Relaxed structures: Ge0.90625Sn0.09375/Si on Ge(001)

Each layer is strained to the substrate's lattice, and an alloy is one quasirandom cell.

A superlattice of the two layers (Ge45Si48Sn3), relaxed in r2SCAN:
96
Lattice="7.9903 0 0 0 7.9903 0 0 0 33.2108" pbc="T T T"
Ge 7.975 0.001 0.732
Ge 4.002 3.995 0.743
Ge 4.011 7.987 0.724
Ge 7.986 3.992 0.75
Ge 2.002 0.004 2.119
Ge 2.003 3.988 2.167
Ge 5.99 3.995 2.191
Ge 5.989 7.985 2.185
Ge 1.999 6.018 3.542
Ge 2.007 1.969 3.568
Ge 5.984 1.994 3.614
Ge 5.99 5.992 3.626
Ge 0.023 1.974 4.994
Ge 3.973 1.975 5.039
Ge 0.044 6.01 5.004
Ge 3.949 6.01 5.01
Ge 0.103 3.982 6.372
Ge 3.882 4.007 6.411
Ge 0.022 0.007 6.459
Ge 3.974 7.972 6.496
Ge 1.972 3.971 7.937
Sn 6.005 4.056 7.863
Ge 6.013 7.941 7.87
Ge 1.978 0.017 7.952
Ge 1.916 5.988 9.338
Ge 1.99 1.995 9.442
Ge 6.09 6.087 9.416
Sn 5.981 1.919 9.529
Ge 0.03 6.015 10.895
Sn 3.981 6.009 10.9
Ge 0.103 1.985 10.996
Ge 3.876 1.979 11.012
Ge 0.022 4.018 12.363
Ge 0.047 7.974 12.398
Ge 3.949 0.059 12.488
Ge 3.973 3.933 12.45
Ge 6.013 0.018 13.816
Ge 6.012 3.978 13.812
Ge 1.977 4.006 13.857
Ge 1.976 7.982 13.903
Ge 5.995 5.992 15.231
Ge 1.971 2.009 15.286
Ge 6.02 1.999 15.263
Ge 1.994 5.984 15.298
Ge 4.001 2.003 16.678
Ge 7.985 2.003 16.725
Ge 4.01 5.99 16.691
Ge 7.974 5.989 16.697
Si 4.001 0.003 18.051
Si 4.004 3.994 18.058
Si 7.982 4.001 18.077
Si 7.985 7.986 18.069
Si 5.989 0.001 19.382
Si 2.002 3.998 19.374
Si 5.989 3.996 19.389
Si 2.002 7.988 19.371
Si 2 1.998 20.695
Si 5.992 1.997 20.704
Si 2.002 5.994 20.699
Si 5.989 5.995 20.704
Si 0.002 1.997 22.019
Si 3.994 1.997 22.022
Si 0.002 5.994 22.018
Si 3.995 5.994 22.026
Si 0.002 0 23.34
Si 3.995 0.001 23.344
Si 0.002 3.995 23.34
Si 3.995 3.995 23.343
Si 1.998 0 24.663
Si 5.994 0 24.662
Si 1.998 3.995 24.663
Si 5.994 3.995 24.662
Si 1.998 1.997 25.983
Si 5.994 1.997 25.984
Si 1.998 5.993 25.983
Si 5.994 5.993 25.984
Si 0.002 1.997 27.305
Si 3.995 1.997 27.304
Si 0.002 5.993 27.304
Si 3.995 5.993 27.304
Si 0.002 -0.001 28.627
Si 3.995 -0.001 28.626
Si 0.003 3.995 28.624
Si 3.994 3.995 28.623
Si 1.998 3.995 29.948
Si 5.994 3.995 29.938
Si 5.994 7.989 29.945
Si 1.999 -0.001 29.951
Si 1.998 1.998 31.274
Si 5.994 2.001 31.259
Si 1.998 5.99 31.274
Si 5.994 5.988 31.262
Si 4.004 2 32.581
Si 7.983 2 32.583
Si 4.002 5.988 32.582
Si 7.985 5.988 32.586
